Relaxed point defects in SrTe3O8 (P42/m)

Each is one defect in a periodic cell, named by the atoms that it adds and removes. Nearby atoms may have rearranged, and its site needn't be the most stable one. Unless it was free, the lattice is the bulk crystal's, which may come from another functional.

Pb in place of one Te atom (O32PbSr4Te11, charge -2), loosely relaxed in r2SCAN:
48
Lattice="0 6.8697 -6.7764 6.8697 0 -6.7764 -6.8697 0 -6.7764" pbc="T T T"
O -0.311 4.618 -16.914
Te 3.419 6.869 -16.902
O 1.686 5.981 -16.821
O -2.842 5.616 -15.669
Sr -0.108 6.853 -15.234
O -1.351 2.886 -14.894
O 1.3 3.948 -14.887
O 0.641 1.679 -13.563
Te -0.031 3.404 -13.555
Te 3.906 5.417 -13.555
Te -3.126 5.521 -13.555
O -4.713 6.506 -13.555
O 2.234 6.546 -13.556
O -0.658 5.149 -13.548
O -1.345 2.873 -12.217
O 1.308 3.935 -12.225
Sr 0.231 0.002 -11.869
Sr -0.105 6.867 -11.877
O 4.064 5.59 -11.508
O -2.842 5.615 -11.443
O 2.71 1.225 -11.326
O 1.687 5.981 -10.294
O -1.685 0.815 -10.233
O 0.292 2.196 -10.184
Te -1.505 2.98 -10.209
Te 1.498 3.834 -10.219
O -0.31 4.617 -10.203
Te 5.365 2.981 -10.127
Te -5.372 3.834 -10.118
O -4.16 1.224 -9.009
O 2.823 1.258 -8.781
O -2.806 5.59 -8.828
Sr 0.229 6.859 -8.466
O -1.248 2.813 -8.101
O 1.255 4.043 -8.119
O -2.09 0.247 -6.779
O 4.659 0.34 -6.781
Te 2.994 1.502 -6.78
O 0.817 1.682 -6.785
Pb -3.676 1.953 -6.781
Te 0.016 3.437 -6.78
O -0.782 5.193 -6.774
O -1.243 2.804 -5.457
O 1.26 4.034 -5.44
O 2.822 1.259 -4.778
Te 3.42 0 -3.435
O 0.292 2.196 -3.367
O -1.685 0.814 -3.324

Pb in place of one Te atom (O32PbSr4Te11), loosely relaxed in r2SCAN:
48
Lattice="0 6.8697 -6.7764 6.8697 0 -6.7764 -6.8697 0 -6.7764" pbc="T T T"
Sr 0.037 6.862 -18.647
O -0.292 4.657 -16.881
O 1.692 6.1 -16.925
O -2.845 5.651 -15.633
Sr -0.051 6.868 -15.242
O -1.231 2.804 -14.877
O 1.374 3.954 -14.871
O 0.797 1.683 -13.556
Te 0.04 3.432 -13.553
O -0.697 5.161 -13.55
Te -3.075 5.429 -13.553
Te 3.877 5.408 -13.553
O -4.694 6.436 -13.552
O 2.211 6.577 -13.553
O -1.229 2.798 -12.229
O 1.375 3.949 -12.233
O 4.052 5.635 -11.495
O -2.844 5.652 -11.473
O 2.831 1.43 -11.386
Te -3.434 0.038 -10.183
O -1.677 0.841 -10.194
Te -1.49 3.002 -10.208
Te -5.368 3.864 -10.172
Te 1.502 3.864 -10.157
O -0.292 4.657 -10.228
O 1.691 6.099 -10.181
Te 3.436 0.038 -10.146
O 0.315 2.23 -10.128
Te 5.38 3.002 -10.121
O -4.039 1.43 -8.943
O 2.837 1.339 -8.836
O -2.816 5.635 -8.835
Sr 0.037 6.855 -8.458
O -1.332 2.827 -8.089
O 1.206 4.06 -8.104
O -2.118 0.259 -6.778
O 4.63 0.344 -6.777
Te 2.97 1.508 -6.776
Pb -3.835 1.599 -6.776
O 0.791 1.699 -6.78
Te -0.044 3.434 -6.777
O -0.852 5.189 -6.773
O -1.33 2.822 -5.464
O 1.209 4.054 -5.449
Sr -0.05 0.004 -5.088
O 2.835 1.339 -4.716
O -1.677 0.842 -3.358
O 0.316 2.23 -3.423

Pb in place of one Te atom (O32PbSr4Te11, charge -1, atomic moments summing to 0.9 μB), loosely relaxed in r2SCAN:
48
Lattice="0 6.8697 -6.7764 6.8697 0 -6.7764 -6.8697 0 -6.7764" pbc="T T T"
Sr 0.147 6.864 -18.647
O -0.3 4.633 -16.893
O 1.692 6.028 -16.864
O -2.847 5.632 -15.654
Sr -0.078 6.863 -15.237
O -1.298 2.852 -14.887
O 1.346 3.936 -14.881
O 0.714 1.677 -13.564
Te 0.005 3.414 -13.556
Te 3.898 5.406 -13.556
Te -3.102 5.481 -13.555
O -4.691 6.496 -13.554
O 2.228 6.556 -13.556
O -0.663 5.154 -13.549
O -1.291 2.838 -12.225
O 1.351 3.923 -12.231
O -2.846 5.633 -11.458
O 4.064 5.602 -11.505
O 2.746 1.309 -11.34
O 1.692 6.027 -10.251
O -1.683 0.824 -10.217
O 0.301 2.209 -10.158
Te -1.499 2.991 -10.214
Te 1.503 3.844 -10.192
O -0.3 4.632 -10.226
Te 3.429 0.013 -10.129
Te 5.371 2.992 -10.121
Te -5.367 3.845 -10.144
O -4.124 1.308 -8.996
O 2.825 1.289 -8.803
O -2.804 5.602 -8.832
Sr 0.146 6.849 -8.465
O -1.289 2.82 -8.098
O 1.225 4.062 -8.114
O -2.097 0.249 -6.78
O 4.648 0.337 -6.78
Te 2.988 1.499 -6.78
O 0.806 1.692 -6.785
Pb -3.76 1.777 -6.78
Te -0.014 3.435 -6.78
O -0.822 5.19 -6.774
O -1.284 2.811 -5.461
O 1.231 4.051 -5.445
Sr -0.077 0.007 -5.098
O 2.824 1.288 -4.755
Te 3.429 0.012 -3.43
O 0.301 2.209 -3.395
O -1.683 0.824 -3.34
